Relaxed point defects in KBa3ZnTa3N8 (P21/c)

Each is one defect in a periodic cell, named by the atoms that it adds and removes. Nearby atoms may have rearranged, and its site needn't be the most stable one. Unless it was free, the lattice is the bulk crystal's, which may come from another functional.

One interstitial N atom (Ba24K8N65Ta24Zn8, charge -3), loosely relaxed in r2SCAN:
129
Lattice="11.8592 0 0.001 0 11.9212 0 -0.2414 0 16.3683" pbc="T T T"
N 3.41 3.776 0.099
N 9.427 3.853 0.3
N 11.517 8.576 0.298
N 5.583 8.675 0.454
Ba 10.434 10.995 0.613
Ba 4.256 10.92 0.704
Zn 1.622 3.547 1.066
Ba 4.543 6.184 1.06
Ta 7.348 8.811 1.069
Zn 7.684 3.489 1.187
Ta 1.316 8.913 1.156
Ba 10.301 6.333 1.258
N 7.739 10.737 1.257
N 1.536 10.834 1.279
N 0.846 5.123 1.998
N 1.608 1.815 2.057
N 7.646 1.747 2.172
N 6.722 4.898 2.216
Ba 4.803 2.723 2.344
Ba 10.691 3.017 2.837
N 7.551 7.889 2.813
Ta 7.37 11.901 2.821
N 1.342 8.059 2.977
N 11.105 11.443 3.043
Ta 1.139 0.233 3.087
N 5.414 11.806 3.107
Ta 1.565 6.2 3.388
K 4.01 8.934 3.393
Ta 7.528 6.068 3.466
K 9.964 9.064 3.516
N 3.492 5.783 3.649
N 9.395 5.517 3.816
N 2.566 11.318 4.289
N 8.399 11.449 4.39
K 1.991 3.273 4.46
N 0.341 1.245 4.628
K 7.34 3.011 4.626
Ta 4.325 0.088 4.726
Ta 10.456 0.234 4.827
N 0.554 5.921 5.068
N 6.489 6.074 5.127
N 4.325 2.013 5.168
Ta 4.529 6.107 5.31
Ta 10.476 6.029 5.4
N 9.634 1.991 5.512
Ba 0.991 8.965 5.616
Ba 6.977 8.986 5.565
N 4.177 7.822 5.974
N 10.113 7.772 6.004
N 5.053 11.045 6.193
N 10.919 11.037 6.295
Ba 1.496 0.425 6.794
N 4.153 4.869 6.791
Ba 7.562 0.407 6.876
Ta 4.434 2.894 6.955
N 10.144 4.898 6.958
Zn 4.109 9.53 7.035
Ta 10.253 2.893 7.124
Zn 10.03 9.456 7.083
Ba 7.363 4.976 7.535
Ba 1.403 4.88 7.551
N 6.126 2.656 7.735
N 0.137 2.586 7.818
N 8.245 9.773 7.922
N 2.351 9.675 7.979
N 3.167 2.26 8.232
N 9.108 2.307 8.533
Ba 4.15 6.953 8.74
N 11.264 9.191 8.782
N 5.32 9.28 8.751
Ba 10.116 6.87 8.862
Ba 10.408 11.726 9.171
Ba 4.393 11.757 9.198
Zn 1.491 2.384 9.33
Ta 1.194 9.008 9.344
Ta 7.109 9.063 9.284
Zn 7.354 2.448 9.392
N 7.338 7.072 9.373
N 1.468 7.029 9.519
N 0.7 0.949 10.396
N 6.548 0.975 10.413
N 1.659 4.12 10.412
N 7.27 4.217 10.4
Ba 4.503 3.134 10.652
Ba 10.512 2.967 10.783
Ta 1.173 5.822 11.039
Ta 6.984 5.981 10.964
N 1.435 9.884 11.117
N 7.385 9.893 11.067
N 11.067 5.712 11.215
N 5.045 6.099 11.292
K 4.043 8.943 11.573
K 10.002 8.976 11.611
Ta 7.433 11.755 11.627
Ta 1.52 11.753 11.665
N 3.398 0.401 11.939
N 9.308 0.435 11.894
N 8.138 6.52 12.486
N 2.174 6.269 12.71
K 7.316 2.875 12.844
Ta 9.964 5.843 12.842
K 1.608 2.945 12.998
Ta 4.08 5.801 12.98
N 6.405 11.801 13.311
N 0.46 11.856 13.321
N 4.302 3.899 13.376
Ta 10.35 11.885 13.524
N 9.752 4.044 13.557
Ta 4.445 11.831 13.556
Ba 6.89 8.959 13.799
Ba 0.989 9.085 13.919
N 10.821 6.995 14.052
N 4.01 10.098 14.133
N 9.913 10.16 14.108
N 4.874 6.828 14.352
N 9.991 1.162 15.04
N 4.128 1.086 15.102
Ba 7.32 5.571 15.111
Zn 9.941 8.413 15.146
Ta 4.396 3.069 15.19
Ta 10.254 3.135 15.249
Zn 4.056 8.409 15.237
Ba 1.135 5.869 15.34
N 0.213 3.381 15.673
Ba 7.3 0.887 15.768
Ba 1.365 0.969 15.833
N 6.126 3.273 15.913
N 8.222 8.017 16.086
N 2.409 8.212 16.327

One interstitial N atom (Ba24K8N65Ta24Zn8, charge +2, atomic moments summing to 0.6 μB), loosely relaxed in r2SCAN:
129
Lattice="11.8592 0 0.001 0 11.9212 0 -0.2414 0 16.3683" pbc="T T T"
N 9.065 3.828 0.108
N 0.127 3.532 0.238
N 11.37 8.667 0.467
N 5.428 8.574 0.587
Ba 4.296 10.954 0.624
Ba 10.291 11.052 0.725
N 11.828 4.699 1.037
Ba 4.552 6.038 0.995
Ta 7.24 8.835 1.018
N 7.485 10.819 1.141
Zn 7.442 3.527 1.179
Ba 9.952 6.545 1.197
Ta 1.247 8.824 1.178
Zn 2.036 3.321 1.265
N 1.542 10.793 1.306
N 0.99 4.889 1.909
N 2.157 1.675 2.229
N 7.598 1.756 2.203
N 6.68 4.915 2.334
Ba 4.819 2.719 2.541
Ba 10.28 2.968 2.654
N 7.728 7.895 2.693
Ta 7.243 11.901 2.756
Ta 1.399 0.069 2.861
N 1.291 7.948 2.984
N 11.324 0.369 3.089
N 5.323 11.811 3.148
Ta 1.582 6.103 3.382
K 4.023 8.914 3.36
Ta 7.522 6.129 3.501
K 10.181 8.987 3.581
N 3.467 5.743 3.657
N 9.346 5.46 3.854
N 8.406 11.318 4.239
N 2.382 11.425 4.481
Ta 10.18 0.138 4.691
K 7.41 3.066 4.742
Ta 4.251 0.118 4.788
K 1.647 2.895 4.782
N 0.587 5.769 5.001
N 6.453 6.29 5.137
N 4.38 2.027 5.176
Ta 4.503 6.144 5.334
N 9.868 1.917 5.419
Ta 10.5 5.938 5.392
Ba 6.988 9.022 5.583
Ba 1.154 8.776 5.763
N 11.014 10.897 5.906
N 10.227 7.686 5.995
N 4.011 7.831 5.993
N 5.051 11.072 6.19
N 4.254 4.889 6.817
Ba 7.481 0.389 6.923
Ta 4.508 2.903 6.961
N 10.142 4.822 6.957
Zn 10.124 9.469 6.966
Ta 10.358 2.836 7.108
Zn 4.172 9.545 7.078
Ba 1.318 0.124 7.151
Ba 7.375 5.086 7.521
N 0.303 2.592 7.575
Ba 1.521 4.925 7.555
N 6.24 2.682 7.683
N 8.381 9.797 7.864
N 3.267 2.241 8.241
N 2.535 9.717 8.216
N 9.28 2.127 8.52
N 11.408 9.278 8.552
N 5.485 9.291 8.657
Ba 10.223 6.907 8.818
Ba 4.208 7.017 8.79
Ta 7.254 9.093 9.243
Ba 4.45 11.754 9.248
Zn 1.554 2.388 9.256
Zn 7.504 2.484 9.337
N 7.511 7.124 9.419
Ta 1.207 9.029 9.394
N 1.474 7.049 9.499
Ba 10.149 11.541 9.455
N 0.707 0.863 10.17
N 1.557 4.106 10.318
N 7.361 4.246 10.316
N 6.621 1.069 10.423
Ba 4.669 3.179 10.555
Ba 10.621 2.975 10.789
Ta 1.176 5.819 10.998
Ta 7.095 5.991 10.955
N 7.624 10.03 10.958
N 11.083 5.793 11.247
N 1.146 9.859 11.213
N 5.163 6.179 11.297
K 3.819 8.903 11.586
Ta 1.429 11.75 11.576
K 10.066 8.917 11.74
Ta 7.431 11.829 11.666
N 3.345 0.227 11.835
N 9.243 0.604 12.076
N 2.225 6.165 12.645
N 8.183 6.397 12.565
K 1.807 2.907 12.79
K 7.484 2.975 12.76
Ta 4.139 5.785 12.93
Ta 10.05 5.872 12.908
N 0.448 0.2 13.264
N 4.475 3.89 13.29
N 6.315 11.704 13.288
Ta 4.357 11.749 13.492
Ta 10.371 0.097 13.607
N 10.105 4.052 13.652
Ba 6.775 8.913 13.661
Ba 0.923 9.186 13.947
N 10.824 7.112 14.094
N 3.929 10.045 14.173
N 10.038 10.283 14.222
N 4.793 6.806 14.381
N 4.013 1.064 14.982
Ba 7.175 5.591 15.022
Ta 4.321 3.026 15.076
Zn 9.882 8.515 15.145
N 10.068 1.224 15.22
Ba 1.179 5.813 15.203
Zn 3.964 8.361 15.282
Ta 10.171 3.17 15.39
Ba 7.228 0.96 15.671
Ba 1.328 1.048 15.765
N 8.075 8.122 15.963
N 5.894 3.293 16.054
N 2.883 3.737 16.104
N 2.226 8.114 16.274

One interstitial N atom (Ba24K8N65Ta24Zn8, charge -2, atomic moments summing to 0.7 μB), loosely relaxed in r2SCAN:
129
Lattice="11.8592 0 0.001 0 11.9212 0 -0.2414 0 16.3683" pbc="T T T"
N 3.364 3.818 0.002
N 9.369 3.852 0.264
N 11.46 8.572 0.349
N 5.552 8.624 0.554
Ba 10.372 11.002 0.588
Ba 4.238 10.899 0.705
Zn 1.672 3.534 1.095
Ba 4.553 6.134 1.074
Ta 7.353 8.797 1.071
Zn 7.645 3.506 1.2
Ta 1.262 8.899 1.181
N 7.686 10.749 1.209
Ba 10.26 6.327 1.285
N 1.418 10.848 1.337
N 0.831 5.067 2.031
N 1.989 1.782 2.078
N 7.636 1.744 2.172
N 6.729 4.926 2.242
Ba 4.763 2.684 2.323
Ba 10.641 2.958 2.74
N 7.735 7.886 2.789
Ta 7.365 11.892 2.785
N 11.039 0.058 2.888
Ta 1.272 0.244 2.965
N 1.258 8.045 2.992
N 5.423 11.782 3.098
Ta 1.54 6.179 3.397
K 3.97 8.928 3.397
Ta 7.559 6.081 3.484
K 10.141 9.13 3.53
N 3.469 5.803 3.654
N 9.381 5.422 3.864
N 2.558 11.351 4.291
N 8.429 11.381 4.339
N 0.24 1.259 4.443
K 1.977 3.251 4.505
K 7.336 3.024 4.624
Ta 4.341 0.097 4.715
Ta 10.295 0.248 4.828
N 0.56 5.894 5.091
N 6.47 6.169 5.116
N 4.381 2.017 5.158
Ta 4.511 6.133 5.311
Ta 10.475 5.989 5.416
Ba 7.025 9.001 5.537
N 9.563 1.899 5.642
Ba 1.051 8.84 5.725
N 10.105 7.739 5.994
N 4.106 7.834 5.987
N 10.96 10.949 6.128
N 5.07 11.045 6.166
Ba 1.437 0.377 6.73
N 4.167 4.872 6.783
Ba 7.48 0.406 6.947
Ta 4.451 2.897 6.947
N 10.137 4.875 6.986
Zn 4.137 9.547 7.042
Zn 10.046 9.453 7.045
Ta 10.246 2.88 7.19
Ba 7.345 5.018 7.525
Ba 1.418 4.859 7.563
N 6.141 2.68 7.742
N 0.157 2.545 7.765
N 8.284 9.791 7.92
N 2.394 9.715 8.04
N 3.164 2.244 8.196
N 9.153 2.301 8.631
Ba 4.174 6.976 8.745
N 11.302 9.195 8.716
N 5.347 9.305 8.731
Ba 10.133 6.877 8.862
Ba 10.372 11.695 9.214
Ba 4.339 11.753 9.227
Zn 1.496 2.353 9.301
Ta 7.131 9.079 9.273
Zn 7.367 2.481 9.412
N 7.361 7.091 9.375
Ta 1.203 9.016 9.36
N 1.493 7.037 9.518
N 0.7 0.933 10.38
N 6.552 0.973 10.386
N 1.641 4.108 10.387
N 7.232 4.24 10.395
Ba 4.521 3.16 10.621
Ba 10.569 2.955 10.844
Ta 1.186 5.817 11.03
Ta 6.988 6.006 10.967
N 7.411 9.9 11.058
N 11.084 5.733 11.218
N 1.369 9.869 11.153
N 5.055 6.167 11.31
K 4.015 8.959 11.582
K 10.009 8.963 11.627
Ta 7.425 11.76 11.617
Ta 1.495 11.745 11.673
N 3.381 0.358 11.943
N 9.302 0.43 11.896
N 8.157 6.503 12.493
N 2.176 6.22 12.716
K 7.345 2.893 12.825
Ta 9.991 5.847 12.85
K 1.648 2.964 12.986
Ta 4.094 5.805 12.985
N 4.371 3.9 13.339
N 6.395 11.795 13.3
N 0.449 11.892 13.332
N 9.832 4.037 13.549
Ta 10.338 11.886 13.527
Ta 4.439 11.819 13.56
Ba 6.868 8.953 13.774
Ba 0.973 9.068 13.921
N 10.84 7 14.067
N 9.938 10.156 14.129
N 4.028 10.091 14.181
N 4.854 6.826 14.383
N 9.969 1.152 15.046
N 4.133 1.091 15.095
Ba 7.311 5.569 15.094
Zn 9.923 8.398 15.148
Ta 4.393 3.081 15.16
Ta 10.24 3.119 15.263
Zn 4.047 8.39 15.284
Ba 1.141 5.828 15.361
Ba 7.282 0.921 15.749
Ba 1.388 0.981 15.795
N 0.176 3.323 15.8
N 6.088 3.295 15.953
N 8.183 8.02 16.048
N 2.36 8.247 16.34

One interstitial K atom (Ba24K9N64Ta24Zn8, charge +1), loosely relaxed in r2SCAN:
129
Lattice="11.8592 0 0.001 0 11.9212 0 -0.2414 0 16.3683" pbc="T T T"
N 2.581 8.217 0.075
N 9.359 3.92 0.249
N 11.452 8.715 0.38
N 5.542 8.5 0.509
Ba 4.279 10.774 0.598
Ba 10.309 11.072 0.711
Zn 1.714 3.61 1.03
Ta 7.337 8.728 1.004
Zn 7.661 3.461 1.12
Ba 4.495 6.086 1.101
Ba 10.239 6.422 1.202
Ta 1.246 8.915 1.244
N 7.572 10.704 1.159
N 1.539 10.889 1.387
N 0.946 5.19 1.927
Ba 4.962 2.519 2.039
N 7.607 1.64 2.082
N 1.737 1.936 2.156
N 6.675 4.787 2.258
Ba 10.672 3.057 2.398
N 7.825 7.757 2.654
Ta 7.234 11.82 2.721
Ta 1.315 0.245 2.868
N 1.09 8.113 3.074
N 5.289 11.753 3.051
N 11.231 0.411 3.165
Ta 7.549 6.002 3.43
Ta 1.489 6.244 3.395
K 3.849 9.047 3.504
K 10.172 8.944 3.568
N 3.439 6.086 3.676
N 9.362 5.321 3.826
K 2.869 3.524 4.092
N 8.319 11.271 4.276
N 2.366 11.877 4.522
K 7.509 2.986 4.575
Ta 10.092 0.056 4.74
Ta 4.318 0.218 4.745
N 0.529 5.642 5.032
K 0.513 2.521 5.086
N 6.477 6.254 5.061
N 4.781 2.061 5.151
Ta 4.53 6.239 5.32
Ta 10.445 5.847 5.402
Ba 6.981 8.991 5.498
N 9.792 1.754 5.651
Ba 1.027 8.647 5.886
N 11.007 10.76 5.852
N 10.17 7.608 6.002
N 4.15 7.902 6.086
N 4.989 11.058 6.13
N 4.197 4.882 6.717
Ba 7.344 0.419 6.942
Ta 4.508 2.913 6.943
N 10.002 4.756 6.97
Zn 10.04 9.408 6.97
Zn 4.158 9.612 7.144
Ba 1.287 0.054 7.211
Ta 10.193 2.788 7.292
Ba 7.295 5.085 7.511
Ba 1.5 4.851 7.584
N 0.133 2.574 7.769
N 8.286 9.821 7.798
N 6.114 2.719 7.888
N 3.118 2.233 8.067
N 2.461 9.681 8.227
N 11.339 9.197 8.577
N 9.151 2.074 8.702
Ba 4.182 7.059 8.792
N 5.399 9.406 8.79
Ba 10.151 6.825 8.853
Ta 7.206 9.122 9.223
Zn 1.511 2.349 9.294
Ba 4.384 11.833 9.318
N 7.398 7.139 9.369
Ta 1.15 8.976 9.42
Zn 7.405 2.491 9.474
N 1.454 7 9.505
Ba 10.087 11.478 9.477
N 0.718 0.776 10.16
N 1.626 4.062 10.372
N 7.308 4.285 10.366
N 6.511 1.073 10.542
Ba 4.561 3.249 10.541
Ba 10.599 2.892 10.892
N 7.725 10.045 10.888
Ta 1.177 5.777 11.023
Ta 7.04 6.036 10.956
N 11.085 5.718 11.245
N 1.106 9.791 11.241
N 5.105 6.187 11.311
K 3.81 8.897 11.597
Ta 1.407 11.687 11.595
Ta 7.409 11.793 11.684
K 10.081 8.877 11.762
N 3.321 0.151 11.867
N 9.199 0.592 12.095
N 8.18 6.51 12.507
N 2.197 6.181 12.677
K 7.339 2.951 12.787
K 1.702 2.931 12.944
Ta 10.002 5.84 12.88
Ta 4.106 5.767 12.954
N 0.416 0.169 13.252
N 4.403 3.859 13.273
N 6.302 11.536 13.291
N 9.831 4.016 13.528
Ta 4.354 11.686 13.513
Ta 10.342 0.051 13.613
Ba 6.805 8.832 13.701
Ba 0.938 9.154 14.004
N 10.831 6.993 14.128
N 3.877 9.997 14.196
N 10.01 10.227 14.205
N 4.812 6.746 14.402
N 4.113 1.028 15.004
Ta 4.408 3.008 15.07
Ba 7.264 5.549 15.078
Zn 9.923 8.46 15.139
N 10.011 1.172 15.193
Ta 10.231 3.153 15.256
Ba 1.169 5.843 15.29
Zn 3.985 8.289 15.278
Ba 7.266 0.803 15.608
Ba 1.388 1.047 15.744
N 0.145 3.377 15.834
N 6.099 3.178 15.898
N 8.173 8.025 15.961
N 3.135 3.69 16.305

One interstitial Ba atom (Ba25K8N64Ta24Zn8, charge +2), loosely relaxed in r2SCAN:
129
Lattice="11.8592 0 0.001 0 11.9212 0 -0.2414 0 16.3683" pbc="T T T"
N 9.231 3.667 0.032
N 3.345 3.761 0.135
N 11.441 8.573 0.456
N 5.469 8.736 0.555
Ba 10.209 10.913 0.567
Ba 4.321 11.091 0.576
Ba 4.482 6.162 0.892
Zn 7.476 3.634 0.982
Ba 10.318 6.164 1.028
Zn 1.655 3.517 1.128
Ta 1.317 8.835 1.104
Ta 7.223 8.92 1.223
N 1.587 10.806 1.224
N 7.506 10.907 1.316
N 6.928 5.336 1.771
N 7.228 1.994 2.036
N 0.818 5.051 2.078
N 1.675 1.777 2.184
Ba 10.69 2.903 2.338
Ba 4.6 2.987 2.568
Ta 7.117 0.275 2.743
Ta 1.237 0.04 2.771
N 1.541 8.044 2.938
N 11.145 0.032 3.006
N 7.333 8.099 3.065
N 5.215 11.892 3.191
Ta 7.523 6.176 3.334
Ta 1.586 6.153 3.405
Ba 4.044 8.877 3.416
K 10.087 8.969 3.412
N 3.506 5.738 3.661
N 9.417 5.704 3.674
N 8.231 0.168 4.362
N 2.246 11.388 4.395
K 7.766 3.039 4.62
Ta 10.155 0.315 4.686
K 1.413 3.058 4.661
Ta 4.037 0.23 4.76
K 6.749 9.996 4.779
N 6.47 5.57 4.922
N 0.584 6.017 5.096
N 3.958 2.12 5.172
N 10.49 2.165 5.162
Ta 4.594 5.923 5.303
Ta 10.484 6.054 5.314
Ba 0.949 8.935 5.7
N 4.579 7.749 5.871
N 10.108 7.787 5.96
N 10.736 11.084 6.073
N 4.786 11.203 6.206
Ba 7.371 7.688 6.525
N 4.176 4.843 6.893
N 10.065 4.907 6.851
Ta 4.299 2.839 6.998
Ta 10.343 2.935 6.997
Zn 4.279 9.452 6.983
Zn 10.055 9.521 7.031
Ba 1.289 0.303 7.073
Ba 7.301 0.177 7.159
Ba 7.329 4.574 7.625
Ba 1.44 4.946 7.578
N 5.969 2.419 7.77
N 0.09 2.701 7.906
N 2.518 9.581 7.926
N 8.972 2.277 8.17
N 8.449 9.606 8.202
N 3.032 2.224 8.258
N 11.434 9.321 8.535
N 5.478 9.253 8.663
Ba 4.187 6.93 8.793
Ba 10.233 6.947 8.833
Ba 4.299 11.693 9.2
Ta 1.278 9.024 9.268
Ba 10.244 11.676 9.278
Zn 7.326 2.261 9.405
Zn 1.45 2.444 9.41
N 1.427 7.04 9.428
N 7.364 6.967 9.365
Ta 7.159 8.988 9.465
N 6.788 0.518 10.046
N 0.634 0.912 10.311
N 7.236 4.024 10.356
N 1.597 4.178 10.43
Ba 10.468 3.027 10.617
Ba 4.383 3.117 10.712
Ta 7.004 5.811 10.943
Ta 1.15 5.916 11.01
N 1.525 9.896 11.037
N 11.061 5.927 11.26
N 5.077 5.971 11.277
N 7.338 9.689 11.31
K 4.105 8.949 11.619
Ta 7.456 11.61 11.601
Ta 1.505 11.753 11.594
K 9.946 8.816 11.689
N 9.322 0.275 11.868
N 3.364 0.465 11.867
N 8.11 6.176 12.527
N 2.172 6.504 12.611
K 1.367 2.918 12.889
K 7.443 2.925 12.886
Ta 9.99 5.7 12.895
Ta 4.014 5.871 12.94
N 6.359 0.043 13.202
N 10.128 3.809 13.316
N 0.474 11.792 13.271
N 3.911 3.985 13.38
Ta 10.374 11.781 13.503
Ta 4.415 11.9 13.48
Ba 0.989 8.992 13.786
Ba 6.827 9.088 13.956
N 9.985 10.058 14.138
N 4.053 10.168 14.15
N 10.631 6.739 14.341
N 4.813 6.88 14.341
N 10.032 1.04 15.031
N 4.096 1.145 15.018
Ta 10.257 3.017 15.141
Ta 4.273 3.128 15.132
Ba 1.204 5.678 15.205
Ba 7.23 5.783 15.155
Zn 9.933 8.369 15.208
Zn 3.99 8.469 15.221
Ba 1.328 0.964 15.696
Ba 7.253 1.074 15.664
N 6.04 3.447 15.682
N 0.089 3.273 15.926
N 2.282 8.124 16.179
N 8.22 8.266 16.296

One interstitial Zn atom (Ba24K8N64Ta24Zn9, charge +2), loosely relaxed in r2SCAN:
129
Lattice="11.8592 0 0.001 0 11.9212 0 -0.2414 0 16.3683" pbc="T T T"
N 2.6 8.321 0.102
N 9.216 3.864 0.248
N 5.536 8.556 0.435
N 11.48 8.685 0.474
Ba 4.307 10.894 0.576
Ba 10.225 11.007 0.646
Zn 1.616 3.803 1.095
Ba 4.441 6.139 1.085
Ba 10.328 6.269 1.079
Ta 7.271 8.792 1.065
Zn 7.521 3.486 1.197
N 7.453 10.788 1.165
N 1.484 11.006 1.191
Ta 1.279 8.996 1.272
N 1.07 5.572 1.837
N 7.678 1.706 2.209
N 1.697 2.104 2.154
N 6.6 4.852 2.3
Ba 4.67 2.801 2.362
Ba 10.469 2.987 2.549
Ta 1.257 0.362 2.653
Ta 7.211 11.886 2.749
N 7.497 7.871 2.81
N 11.182 0.344 2.971
N 5.252 11.906 3.051
N 1.292 8.389 3.291
Ta 1.579 6.375 3.44
Ta 7.475 6.046 3.47
K 10.03 8.687 3.522
K 4.176 8.931 3.465
N 3.454 5.903 3.734
N 9.35 5.446 3.767
Zn 0.896 10.096 4.236
N 8.362 11.201 4.241
N 2.229 11.622 4.278
Ta 10.173 11.859 4.594
Ta 4.17 0.182 4.67
K 7.423 2.995 4.675
K 1.726 3.066 4.747
N 0.541 5.683 4.969
N 4.347 2.056 5.142
N 6.474 6.135 5.161
Ta 10.467 5.806 5.366
Ta 4.523 6.104 5.398
N 9.899 1.591 5.536
N 11.281 10.513 5.499
Ba 6.991 8.896 5.614
N 4.912 11.033 6.011
N 10.248 7.532 6.073
N 4.121 7.797 6.111
Ba 1.224 8.094 6.375
Ba 7.418 0.317 6.888
N 10.1 4.659 6.916
N 4.203 4.837 6.871
Zn 10.23 9.407 6.874
Ta 4.47 2.854 6.97
Ta 10.316 2.682 7.142
Zn 4.188 9.575 7.097
Ba 1.315 0.019 7.179
Ba 1.495 4.699 7.617
Ba 7.379 4.984 7.551
N 0.238 2.434 7.675
N 6.184 2.594 7.723
N 8.516 9.772 7.807
N 3.193 2.182 8.218
N 2.627 9.67 8.378
N 9.201 2.027 8.54
N 11.496 9.317 8.502
N 5.596 9.405 8.55
Ba 10.176 6.885 8.823
Ba 4.281 7.07 8.839
Ta 7.331 9.12 9.182
Zn 1.522 2.286 9.34
Ba 4.458 11.777 9.328
Zn 7.455 2.432 9.387
N 1.425 7.014 9.419
N 7.461 7.135 9.387
Ta 1.22 9.021 9.49
Ba 10.128 11.497 9.528
N 0.685 0.757 10.195
N 1.522 4.065 10.323
N 7.429 4.253 10.324
N 6.547 1.124 10.553
Ba 4.615 3.214 10.564
Ba 10.507 2.974 10.835
Ta 7.108 6.001 10.95
N 7.699 10.092 10.863
Ta 1.149 5.802 10.968
N 11.067 5.79 11.262
N 5.17 6.108 11.275
N 1.127 9.798 11.312
Ta 1.431 11.708 11.623
K 3.829 8.883 11.696
Ta 7.424 11.833 11.699
K 10.066 8.878 11.802
N 3.342 0.22 11.86
N 9.227 0.607 12.099
N 8.164 6.513 12.548
N 2.224 6.177 12.58
K 7.328 2.984 12.808
K 1.71 2.973 12.855
Ta 4.125 5.775 12.913
Ta 9.991 5.859 12.914
N 0.434 0.175 13.279
N 4.39 3.886 13.31
N 6.324 11.616 13.317
N 9.814 4.032 13.54
Ta 4.367 11.76 13.517
Ta 10.357 0.076 13.631
Ba 6.839 8.91 13.788
Ba 0.928 9.265 14.071
N 10.813 6.998 14.183
N 3.882 10.072 14.19
N 10.024 10.243 14.239
N 4.768 6.822 14.346
N 4.086 1.089 15.007
Ta 4.354 3.064 15.13
Ba 7.206 5.605 15.127
N 10.056 1.203 15.205
Ba 1.23 5.912 15.224
Zn 9.935 8.458 15.184
Ta 10.18 3.197 15.295
Zn 3.976 8.367 15.257
Ba 7.236 0.943 15.674
Ba 1.332 1.249 15.686
N 0.041 3.573 15.946
N 6.016 3.27 15.981
N 8.218 8.085 16.104
N 3.037 3.764 16.314

One interstitial Zn atom (Ba24K8N64Ta24Zn9, charge +1, atomic moments summing to 0.6 μB), loosely relaxed in r2SCAN:
129
Lattice="11.8592 0 0.001 0 11.9212 0 -0.2414 0 16.3683" pbc="T T T"
N 2.593 8.329 0.1
N 9.229 3.885 0.245
N 5.53 8.543 0.467
N 11.469 8.685 0.47
Ba 4.279 10.884 0.6
Ba 10.227 11.019 0.653
Zn 1.61 3.794 1.072
Ba 4.41 6.151 1.105
Ba 10.296 6.303 1.118
Ta 7.279 8.791 1.07
Zn 7.534 3.492 1.191
N 7.452 10.786 1.16
N 1.453 11.001 1.206
Ta 1.268 8.99 1.284
N 1.053 5.555 1.798
N 1.652 2.097 2.116
N 7.65 1.714 2.186
Ba 4.675 2.805 2.335
N 6.6 4.877 2.266
Ba 10.517 3.028 2.547
Ta 1.206 0.365 2.667
Ta 7.201 11.894 2.743
N 7.572 7.871 2.807
N 11.122 0.417 2.947
N 5.244 11.914 3.039
N 1.303 8.364 3.266
Ta 1.558 6.361 3.414
Ta 7.486 6.043 3.459
K 10.14 8.733 3.544
K 4.136 8.958 3.536
N 9.329 5.393 3.785
N 3.435 5.894 3.753
N 8.332 11.218 4.246
N 2.239 11.771 4.289
Zn 1.132 10.074 4.466
Ta 10.143 11.903 4.58
Ta 4.183 0.235 4.667
K 1.743 3.043 4.742
K 7.421 2.992 4.658
N 0.496 5.641 4.921
N 4.411 2.107 5.124
N 6.477 6.124 5.143
Ta 10.445 5.791 5.376
Ta 4.528 6.094 5.404
N 9.841 1.635 5.527
N 11.227 10.575 5.485
Ba 7.009 8.887 5.617
N 4.881 11.062 6.019
N 10.209 7.529 6.055
N 4.163 7.783 6.125
Ba 1.228 7.97 6.405
Zn 10.255 9.425 6.848
Ba 7.415 0.308 6.891
N 10.106 4.653 6.942
N 4.212 4.839 6.892
Ta 4.492 2.859 6.972
Ta 10.316 2.672 7.146
Zn 4.153 9.578 7.072
Ba 1.31 11.858 7.161
Ba 7.381 4.987 7.542
N 0.246 2.399 7.646
Ba 1.473 4.693 7.604
N 6.199 2.599 7.734
N 8.538 9.756 7.821
N 3.207 2.173 8.208
N 11.521 9.328 8.495
N 5.608 9.422 8.521
N 2.661 9.659 8.451
N 9.213 2.014 8.558
Ba 10.207 6.897 8.79
Ba 4.289 7.085 8.838
Ta 7.329 9.12 9.177
Zn 1.52 2.252 9.306
Ba 4.456 11.767 9.318
Zn 7.469 2.43 9.39
N 7.465 7.132 9.379
N 1.444 7.007 9.45
Ta 1.225 9.008 9.509
Ba 10.135 11.494 9.515
N 0.676 0.761 10.22
N 1.508 4.042 10.311
N 7.419 4.253 10.323
Ba 4.621 3.21 10.549
N 6.548 1.12 10.552
Ba 10.529 2.962 10.829
Ta 7.102 6.005 10.943
N 7.687 10.087 10.87
Ta 1.144 5.778 10.967
N 11.059 5.78 11.252
N 5.165 6.116 11.277
N 1.114 9.791 11.331
Ta 1.424 11.7 11.639
K 3.816 8.868 11.704
Ta 7.425 11.832 11.698
K 10.071 8.889 11.8
N 3.339 0.207 11.868
N 9.227 0.61 12.091
N 8.157 6.523 12.539
N 2.218 6.131 12.587
K 7.325 2.985 12.804
K 1.715 2.958 12.858
Ta 4.125 5.765 12.913
Ta 9.982 5.862 12.9
N 0.429 0.169 13.293
N 4.41 3.876 13.297
N 6.328 11.619 13.315
N 9.8 4.037 13.527
Ta 4.371 11.755 13.522
Ta 10.348 0.078 13.629
Ba 6.828 8.905 13.776
Ba 0.924 9.278 14.099
N 10.803 7.011 14.163
N 3.896 10.064 14.195
N 10.019 10.245 14.238
N 4.759 6.818 14.347
N 4.093 1.088 15.008
Ta 4.364 3.065 15.12
Ba 7.199 5.604 15.133
N 10.044 1.21 15.197
Ba 1.209 5.92 15.226
Zn 9.927 8.46 15.188
Ta 10.174 3.204 15.282
Zn 3.981 8.363 15.271
Ba 7.242 0.938 15.675
Ba 1.336 1.24 15.696
N 0.049 3.569 15.897
N 6.023 3.264 15.974
N 8.199 8.086 16.083
N 3.041 3.768 16.296
